Relaxed structures: Pd2Si on ZnSe(110)

The contact is strained to fit the semiconductor's face, in one or more orientations, and the learned potential PET-MAD chose the terminations. DFT then relaxed each cell, with the semiconductor's middle held.

A periodic cell with two interfaces (Pd72Se65Si33Zn64), relaxed in r2SCAN:
234
Lattice="-8.0145 5.6671 0 -4.0073 -11.3342 0 -1.9131 4.2402 39.3416" pbc="T T T"
Zn -6.011 -8.501 0
Se -8.014 -7.084 0
Se -4.007 -7.084 0
Zn -10.018 -2.834 0
Zn -6.011 -2.834 0
Zn -2.004 -2.834 0
Se -8.014 -1.417 0
Se -4.007 -1.417 0
Zn -6.011 2.834 0
Se -8.014 4.25 0
Zn -8.014 -5.667 2.004
Zn -4.007 -5.667 2.004
Se -10.018 -4.25 2.004
Se -6.011 -4.25 2.004
Se -2.004 -4.25 2.004
Zn -8.014 0 2.004
Zn -4.007 0 2.004
Se -6.011 1.417 2.004
Se -2.004 1.417 2.004
Zn -8.015 5.667 2.004
Zn -6.011 -8.501 4.007
Se -8.014 -7.084 4.007
Se -4.007 -7.084 4.007
Zn -10.018 -2.834 4.007
Zn -6.011 -2.834 4.007
Zn -2.004 -2.834 4.007
Se -8.014 -1.417 4.007
Se -4.007 -1.417 4.007
Zn -6.011 2.834 4.007
Se -8.014 4.25 4.007
Zn -8.014 -5.667 6.011
Zn -4.007 -5.667 6.011
Se -10.018 -4.25 6.011
Se -6.011 -4.25 6.011
Zn -8.014 0 6.011
Zn -4.007 0 6.011
Se -10.018 1.417 6.011
Se -6.011 1.417 6.011
Se -2.004 1.417 6.011
Zn -8.015 5.667 6.011
Zn -5.989 -8.442 7.995
Se -8.03 -7.109 7.988
Se -3.951 -7.091 7.992
Zn -6.014 -2.826 8.017
Zn -1.998 -2.822 8.027
Se -8.014 -1.438 8.011
Se -4.013 -1.424 7.987
Se -8.008 4.239 7.993
Zn -9.983 -2.93 8.101
Zn -6.023 2.767 8.071
Zn -4.105 0.228 9.82
Zn -7.922 5.803 9.845
Zn -3.933 -5.614 9.944
Zn -8.156 -5.701 9.973
Se -6.045 -4.362 10.034
Zn -7.882 0.052 9.955
Se -9.933 1.413 10.03
Se -1.989 1.442 9.958
Se -6.041 1.569 10.146
Se -9.989 -4.179 10.169
Se -3.93 -1.421 11.622
Se -3.925 -7.285 11.803
Zn -5.974 -2.727 11.869
Se -8.102 -7.301 12.033
Se -7.925 -1.377 11.999
Zn -9.916 2.895 11.989
Zn -5.919 -8.774 12.147
Se -8.129 4.638 12.115
Pd -4.839 -5.002 12.673
Zn -6.149 3.663 13.402
Pd -9.417 -2.29 13.88
Pd -8.441 -5.728 13.955
Pd -3.179 -0.901 14.024
Pd -10.295 1.106 13.951
Pd -3.653 2.113 13.979
Pd -8.886 6.467 13.963
Si -10.412 -4.417 14.08
Si -4.269 -3.104 14.121
Si -11.519 -0.96 14.071
Pd -7.582 -0.08 14.191
Si -5.23 0.388 14.214
Pd -8.653 3.299 14.337
Pd -6.752 -3.601 14.361
Pd -5.942 -7.147 14.564
Pd -6.312 2.075 15.411
Pd -11.699 -2.889 15.481
Pd -4.579 -4.995 15.563
Pd -5.501 -1.564 15.57
Pd -6.977 5.164 15.573
Si -7.888 -1.957 15.791
Si -8.677 1.425 15.796
Si -2.054 2.135 15.817
Si -9.502 4.948 15.894
Si -6.969 -5.443 15.951
Pd -9.112 -4.122 16.162
Pd -2.979 -2.802 16.219
Pd -10.072 -0.7 16.161
Pd -4.474 3.897 16.252
Pd -3.957 0.561 16.364
Pd -7.004 0.036 17.289
Pd -7.852 3.358 17.402
Pd -5.101 -6.914 17.515
Pd -6.032 -3.517 17.493
Pd -8.482 6.706 17.464
Si -5.404 2.126 17.715
Si -3.809 -4.791 17.808
Si -10.953 -2.607 17.794
Si -4.585 -1.419 17.802
Si -6.078 5.204 17.784
Pd -8.59 -2.174 18.087
Pd -9.483 1.268 18.061
Pd -7.757 -5.611 18.208
Pd -2.263 -0.953 18.172
Pd -2.965 2.372 18.152
Pd -10.712 -0.766 19.465
Si -8.214 -0.269 19.526
Pd -9.875 -4.166 19.552
Si -7.394 -3.695 19.629
Pd -3.494 -3.002 19.613
Pd -6.13 -1.634 19.594
Pd -6.883 1.709 19.559
Si -8.992 3.082 19.607
Pd -7.665 5.077 19.637
Si -6.514 -7.119 19.683
Pd -5.278 -5.093 19.721
Pd -12.482 -2.848 19.712
Si -1.762 0.827 19.696
Pd -5.033 3.746 19.698
Pd -4.278 0.389 19.804
Pd -9.443 1.216 21.046
Pd -8.687 -2.082 21.052
Pd -10.191 4.582 21.117
Pd -7.818 -5.558 21.157
Pd -2.963 2.391 21.181
Si -5.349 1.955 21.449
Si -10.982 -2.558 21.506
Si -4.524 -1.526 21.465
Si -6.152 5.4 21.46
Si -3.84 -4.652 21.608
Pd -6.215 -3.436 21.82
Pd -6.915 -0.077 21.817
Pd -7.635 3.237 21.823
Pd -8.516 6.682 21.872
Pd -5.296 -6.798 21.951
Pd -10.366 -0.556 22.93
Pd -9.383 -3.962 22.978
Pd -4.47 3.859 23.03
Pd -3.493 0.424 23.137
Pd -10.708 2.692 23.1
Si -7.834 -1.964 23.314
Si -8.536 1.172 23.336
Si -6.978 -5.36 23.43
Si -9.402 4.77 23.402
Si -2.199 2.558 23.457
Pd -5.278 -1.716 23.682
Pd -6.085 1.71 23.725
Pd -6.99 5.213 23.683
Pd -11.867 -2.719 23.766
Pd -4.662 -4.691 23.897
Pd -8.303 3.09 24.795
Pd -6.997 -3.49 24.934
Pd -7.329 -0.278 25.015
Pd -9.101 6.561 25.049
Pd -5.944 -6.886 25.054
Si -10.585 -4.28 25.137
Si -11.581 -0.723 25.119
Si -4.881 0.089 25.135
Si -5.868 3.611 25.127
Pd -8.602 -5.707 25.229
Pd -9.53 -2.088 25.219
Pd -3.794 2.294 25.296
Pd -2.884 -1.23 25.365
Pd -9.939 0.933 25.351
Pd -7.023 5.091 26.664
Zn -3.995 -4.48 27.032
Zn -3.116 0.625 27.113
Zn -7.98 1.25 27.052
Se -5.88 -2.934 27.248
Se -10.073 2.859 27.208
Zn -7.929 -4.294 27.321
Se -2.009 2.959 27.335
Se -5.977 2.775 27.436
Zn -7.967 7.375 27.464
Se -9.866 -2.785 27.657
Zn -5.944 -1.487 29.214
Se -3.901 -0.076 29.31
Se -11.97 0.038 29.283
Se -7.884 0.043 29.251
Se -7.992 5.629 29.29
Zn -5.933 -7.056 29.412
Se -7.925 -5.668 29.355
Zn -9.96 4.126 29.389
Zn -5.909 4.299 29.366
Zn -9.928 -1.241 29.493
Zn -7.914 -4.238 31.342
Se -5.932 -2.809 31.306
Zn -11.977 1.408 31.316
Zn -7.878 1.384 31.309
Zn -3.907 1.393 31.307
Se -5.904 2.825 31.331
Se -1.908 2.804 31.345
Zn -7.912 7.086 31.339
Se -9.927 -2.835 31.36
Se -9.916 2.757 31.366
Zn -5.92 -7.094 33.331
Se -7.924 -5.677 33.331
Zn -9.928 -1.427 33.331
Zn -5.92 -1.427 33.331
Se -11.931 -0.01 33.331
Se -7.924 -0.01 33.331
Se -3.917 -0.01 33.331
Zn -9.928 4.24 33.331
Zn -5.92 4.24 33.331
Se -7.924 5.657 33.331
Zn -7.924 -4.261 35.334
Se -9.928 -2.844 35.334
Se -5.92 -2.844 35.334
Zn -11.931 1.407 35.334
Zn -7.924 1.407 35.334
Zn -3.917 1.407 35.334
Se -9.928 2.823 35.334
Se -5.92 2.823 35.334
Zn -7.924 7.074 35.334
Se -9.928 8.49 35.334
Zn -5.92 -7.094 37.338
Se -7.924 -5.677 37.338
Zn -9.928 -1.427 37.338
Zn -5.92 -1.427 37.338
Se -11.931 -0.01 37.338
Se -7.924 -0.01 37.338
Se -3.917 -0.01 37.338
Zn -9.928 4.24 37.338
Zn -5.92 4.24 37.338
Se -7.924 5.657 37.338

A periodic cell with two interfaces (Pd63Se52Si28Zn51), relaxed in r2SCAN:
194
Lattice="4.0073 5.6671 0 -12.0218 5.6671 0 -5.9839 1.6171 40.0722" pbc="T T T"
Zn -6.011 2.834 0
Zn -2.004 2.834 0
Zn 2.004 2.834 0
Se -8.014 4.25 0
Se -4.007 4.25 0
Se 0 4.25 0
Zn -6.011 8.501 0
Se -8.014 9.918 0
Se -2.004 1.417 2.004
Zn -12.022 5.667 2.004
Zn -8.014 5.667 2.004
Zn -4.007 5.667 2.004
Zn 0 5.667 2.004
Se -10.018 7.084 2.004
Se -6.011 7.084 2.004
Se -2.004 7.084 2.004
Zn -6.011 2.834 4.007
Zn -2.004 2.834 4.007
Se -8.014 4.25 4.007
Se -4.007 4.25 4.007
Se 0 4.25 4.007
Zn -10.018 8.501 4.007
Zn -6.011 8.501 4.007
Se -8.014 9.918 4.007
Se -2.004 1.417 6.011
Zn -12.022 5.667 6.011
Zn -8.015 5.667 6.011
Zn -4.007 5.667 6.011
Zn 0 5.667 6.011
Se -10.018 7.084 6.011
Se -6.011 7.084 6.011
Se -2.004 7.084 6.011
Se -3.989 4.175 7.949
Zn -6.046 2.85 7.996
Zn -1.963 2.785 8.046
Se -8.018 4.287 8.006
Se -0.026 4.267 8.026
Zn -6.008 8.541 7.992
Se -8.043 9.884 8.001
Zn -10.069 8.466 8.062
Zn -8.098 5.906 9.84
Zn -4.003 5.642 9.857
Se -1.998 1.337 10.048
Zn -11.972 5.608 10.018
Zn -0.027 5.667 10.047
Se -5.939 7.076 9.963
Se -2.05 7.105 10.029
Se -10.127 7.159 10.111
Se -3.964 4.009 11.786
Se -7.905 9.321 11.768
Zn -6.199 3.096 11.925
Se -8.08 4.614 11.923
Se -0.162 4.339 12.082
Zn -5.515 8.14 12.173
Zn -1.784 2.477 12.275
Pd -3.407 6.511 12.616
Pd -12.597 5.864 12.719
Pd -10.549 8.049 12.732
Pd -8.621 6.221 13.933
Si -8.78 8.785 14.072
Pd -3.546 2.134 14.217
Pd -7.808 3.288 14.225
Si -3.865 4.756 14.214
Pd -1.5 5.092 14.202
Pd -6.519 9.418 14.152
Pd -10.8 10.66 14.248
Si -10.96 6.253 14.316
Si -1.855 7.461 14.27
Pd -5.785 6.455 14.365
Pd -12.899 7.789 14.742
Pd -5.482 3.801 15.58
Pd -10.413 8.221 15.701
Pd -8.536 10.672 15.686
Pd -3.481 6.655 15.787
Si -7.403 5.331 15.881
Si -5.367 8.273 15.972
Si -2.414 0.911 16.076
Si -0.268 4.094 16.085
Pd -7.726 7.749 16.135
Pd -2.838 3.91 16.408
Pd -9.934 5.438 16.439
Pd -0.851 6.696 16.52
Pd -7.492 3.361 17.391
Pd -12.261 7.159 17.544
Pd -5.304 5.793 17.625
Pd -10.272 10.18 17.765
Si -4.811 3.192 17.882
Si -9.784 7.571 17.922
Si -2.821 5.918 17.982
Si -7.823 10.387 18.019
Pd -6.091 8.715 18.236
Pd -2.882 1.751 18.337
Pd -7.998 6.003 18.306
Pd -0.966 4.389 18.38
Si -8.399 4.009 19.723
Pd -6.038 4.091 19.731
Si -6.267 6.698 19.738
Pd -1.245 6.962 19.668
Pd -3.95 7.236 19.681
Pd -10.3 5.526 19.843
Pd -11.11 8.339 19.803
Pd -8.366 8.499 19.765
Si -11.282 10.971 19.84
Pd -12.991 5.849 19.945
Pd -3.281 4.249 19.983
Si -13.445 8.307 20.021
Pd -6.015 8.629 21.207
Pd -7.958 5.969 21.277
Pd -3.1 1.57 21.39
Pd -0.929 4.723 21.448
Si -4.862 3.17 21.648
Si -2.732 6.28 21.596
Si -7.793 10.273 21.648
Si -9.926 7.37 21.685
Pd -5.198 5.799 21.817
Pd -10.211 9.881 21.914
Pd -7.377 3.137 22.01
Pd -12.526 7.686 22.209
Pd -9.876 5.141 23.159
Pd -7.927 8.204 23.169
Pd -2.749 3.72 23.357
Si -7.324 5.425 23.512
Pd -0.699 6.647 23.543
Si -5.436 8.113 23.467
Pd -12.583 5.369 23.835
Pd -3.445 6.602 23.836
Si -14.399 6.98 23.808
Si -12.387 9.697 23.762
Pd -5.433 3.826 23.867
Pd -10.531 7.978 23.986
Pd -7.922 3.541 24.946
Pd -5.866 6.462 25.12
Si -8.879 9.022 25.314
Pd -10.835 10.543 25.332
Si -3.942 4.81 25.44
Si -10.905 6.048 25.382
Pd -8.567 6.336 25.423
Si -1.901 7.626 25.447
Pd -12.819 7.837 25.442
Pd -6.563 9.242 25.472
Pd -1.605 5.022 25.675
Pd -3.575 2.424 25.847
Pd -5.838 3.978 26.754
Pd -3.648 6.935 26.775
Pd -10.329 8.014 26.902
Pd -12.382 5.078 26.956
Zn -8.396 4.117 27.429
Zn -7.691 8.13 27.532
Se -14.31 6.575 27.695
Zn -11.869 10.146 27.719
Zn -3.677 3.893 28.043
Se -6.088 6.278 27.966
Se -10.076 5.838 28.231
Se -2.013 5.633 28.341
Se -7.999 3.127 29.937
Se -11.926 8.788 29.924
Zn -13.95 7.373 30.026
Se -7.981 8.706 30.038
Zn -2.085 7.308 30.148
Se -4.044 2.951 30.223
Zn -9.966 7.315 30.181
Zn -5.936 7.354 30.212
Zn -7.994 4.425 32.01
Se -13.977 5.896 32.004
Zn -11.973 10.12 32.009
Zn -7.994 10.131 32.048
Zn -3.982 4.483 32.104
Se -9.992 5.845 32.116
Se -5.99 5.848 32.1
Se -1.979 5.845 32.105
Se -7.987 3.034 34.061
Se -3.98 3.034 34.061
Zn -13.998 7.284 34.061
Zn -9.991 7.284 34.061
Zn -5.984 7.284 34.061
Zn -1.977 7.284 34.061
Se -11.995 8.701 34.061
Se -7.987 8.701 34.061
Zn -7.987 4.451 36.065
Zn -3.98 4.451 36.065
Se -13.998 5.867 36.065
Se -9.991 5.867 36.065
Se -5.984 5.867 36.065
Zn -11.995 10.118 36.065
Zn -7.987 10.118 36.065
Se -13.998 11.535 36.065
Se -7.987 3.034 38.069
Zn -13.998 7.284 38.069
Zn -9.991 7.284 38.069
Zn -5.984 7.284 38.069
Zn -1.977 7.284 38.069
Se -16.002 8.701 38.069
Se -11.995 8.701 38.069
Se -7.987 8.701 38.069

A periodic cell with two interfaces (Pd68Se52Si32Zn51), relaxed in r2SCAN:
203
Lattice="4.0073 5.6671 0 -12.0218 5.6671 0 4.2225 -4.2041 41.7142" pbc="T T T"
Zn -6.011 2.834 0
Zn -2.004 2.834 0
Zn 2.004 2.834 0
Se -8.014 4.25 0
Se -4.007 4.25 0
Se 0 4.25 0
Zn -6.011 8.501 0
Se -8.014 9.918 0
Zn 0 0 2.004
Se -2.004 1.417 2.004
Zn -8.014 5.667 2.004
Zn -4.007 5.667 2.004
Zn 0 5.667 2.004
Se -10.018 7.084 2.004
Se -6.011 7.084 2.004
Se -2.004 7.084 2.004
Zn -6.011 2.834 4.007
Zn -2.004 2.834 4.007
Zn 2.004 2.834 4.007
Se -8.014 4.25 4.007
Se -4.007 4.25 4.007
Se 0 4.25 4.007
Zn -6.011 8.501 4.007
Se -8.014 9.918 4.007
Zn 0 0 6.011
Se -2.004 1.417 6.011
Se 2.004 1.417 6.011
Zn -8.015 5.667 6.011
Zn -4.007 5.667 6.011
Zn 0 5.667 6.011
Se -6.011 7.084 6.011
Se -2.004 7.084 6.011
Se -8.027 4.19 7.939
Zn -5.985 2.831 8.04
Zn -2.005 2.826 8.024
Zn 2.007 2.83 8.026
Se 0.001 4.241 7.997
Se -3.987 4.263 8.027
Zn -6.056 8.508 8.002
Se 3.981 4.277 8.051
Zn -8.052 5.636 9.899
Zn 0.015 5.726 9.92
Se -6.076 7.01 9.925
Se 1.981 1.39 10.023
Zn -4 5.722 10.001
Zn -0.027 -0.026 10.117
Se -2 1.463 10.076
Se -1.956 7.132 10.116
Se -8.092 3.937 11.635
Se 0.109 4.121 11.897
Zn -2.165 2.915 12.098
Se 3.981 4.226 12.133
Zn -6.166 8.182 12.066
Se -3.964 4.593 12.159
Zn 2.134 2.44 12.271
Zn -5.917 2.93 12.258
Pd -0.338 6.555 12.863
Pd -9.429 5.569 13.074
Pd -5.505 6.653 14.035
Pd 1.581 4.856 14.069
Pd -0.518 2.466 14.162
Pd -7.578 3.734 14.258
Si -2.82 1.8 14.429
Si -7.766 6.305 14.453
Pd -4.758 3.311 14.576
Pd -2.582 6.568 14.621
Si -5.897 8.925 14.601
Pd 0.368 -0.738 14.671
Si -0.735 5.003 14.653
Pd 2.372 2.135 14.773
Pd -2.367 3.795 15.919
Si -4.226 5.438 15.936
Si 0.627 1.302 16.117
Si -6.336 2.735 16.248
Pd -9.301 5.212 16.246
Pd -1.667 0.817 16.278
Si 2.759 4.026 16.272
Pd -6.545 5.283 16.312
Pd 0.386 3.861 16.435
Pd -0.365 6.759 16.436
Pd -4.611 7.904 16.396
Pd -7.357 8.15 16.479
Pd -4.546 3.67 17.628
Pd 0.417 -0.595 17.68
Pd 2.274 1.983 17.706
Pd -2.705 6.193 17.718
Si -2.8 1.998 18.135
Si -7.852 6.173 18.142
Si -5.748 9.179 18.148
Si -0.728 4.917 18.255
Pd -0.362 2.103 18.497
Pd -7.163 3.412 18.496
Pd 1.908 4.672 18.635
Pd -5.306 6.331 18.597
Pd -4.845 1.458 19.627
Pd 4.232 2.709 19.574
Pd -2.631 3.985 19.556
Pd 2.166 0.026 19.718
Si -5.225 4.216 19.92
Si -0.285 -0.115 19.995
Si 1.672 2.608 20.026
Si -3.319 6.989 19.965
Pd -2.189 1.291 20.424
Pd -7.233 5.554 20.405
Pd -5.118 8.601 20.386
Pd -0.075 4.291 20.484
Pd -4.878 6.034 21.702
Pd 0.861 -1.184 21.832
Pd -4.153 3.179 21.798
Pd -2.182 5.82 21.786
Si -6.862 7.65 21.755
Pd 2.835 1.647 21.942
Pd 0.109 1.734 21.933
Si -1.799 3.322 21.891
Si 0.123 6.299 21.94
Si -8.808 4.734 21.997
Pd -6.882 3.068 22.07
Pd 2.163 4.562 22.061
Pd -7.139 5.786 23.342
Pd -0.224 4.335 23.431
Pd -5.266 8.331 23.402
Pd -2.193 1.415 23.478
Si -0.29 -0.088 23.723
Si 1.583 2.736 23.732
Si -5.334 4.157 23.722
Si -3.402 6.796 23.686
Pd -4.967 1.575 23.967
Pd 4.066 3.069 24.095
Pd -2.876 4.276 24.084
Pd 2.247 -0.261 24.167
Pd -7.364 3.586 25.268
Pd -5.272 6.193 25.285
Pd 1.662 4.843 25.351
Pd -0.443 2.321 25.462
Si 2.198 -2.306 25.622
Si 4.301 0.534 25.646
Si -2.889 1.83 25.745
Si -0.787 4.849 25.767
Pd 2.292 1.962 25.907
Pd -4.713 3.487 26.011
Pd -2.658 6.414 26.011
Pd 0.293 -0.518 26.057
Pd 2.693 -0.568 27.219
Pd 4.716 2.49 27.186
Pd -2.34 3.781 27.223
Si 2.742 3.913 27.32
Pd -4.388 0.979 27.419
Si -6.362 2.699 27.452
Si -4.2 5.442 27.546
Pd -4.642 7.91 27.537
Si 0.659 1.312 27.595
Pd -6.563 5.254 27.571
Pd -1.626 0.851 27.665
Pd 0.412 3.701 27.764
Pd 2.526 2.018 28.88
Pd -4.85 3.542 29.009
Zn 2.064 -1.819 29.36
Se 3.971 0.035 29.612
Zn -1.496 4.248 29.63
Se 0.211 0.068 29.834
Se -3.711 0.28 29.811
Zn 2.113 4.386 29.865
Se -3.556 5.643 29.851
Se -5.818 2.985 31.527
Se 6.198 2.815 31.608
Zn 4.216 1.394 31.669
Se -1.737 2.941 31.722
Zn 0.202 1.5 31.815
Zn -3.835 1.674 31.85
Se 2.227 2.881 31.804
Zn -3.743 7.205 31.781
Zn 2.231 -1.419 33.646
Zn -5.792 4.259 33.626
Se 0.243 0.021 33.741
Se 4.218 0.014 33.691
Se -3.781 0.086 33.708
Zn -1.776 4.342 33.724
Se -3.798 5.716 33.716
Zn 2.221 4.351 33.764
Se 2.219 -2.787 35.703
Zn -3.792 1.463 35.703
Zn 0.215 1.463 35.703
Zn 4.222 1.463 35.703
Se -5.796 2.88 35.703
Se -1.788 2.88 35.703
Se 2.219 2.88 35.703
Zn -3.792 7.13 35.703
Zn 2.219 -1.37 37.707
Se -3.792 0.046 37.707
Se 0.215 0.046 37.707
Se 4.222 0.046 37.707
Zn -5.796 4.297 37.707
Zn -1.788 4.297 37.707
Zn 2.219 4.297 37.707
Se -3.792 5.713 37.707
Se 2.219 -2.787 39.711
Zn -3.792 1.463 39.711
Zn 0.215 1.463 39.711
Zn 4.222 1.463 39.711
Se -5.796 2.88 39.711
Se -1.788 2.88 39.711
Se 2.219 2.88 39.711
Zn -3.792 7.13 39.711
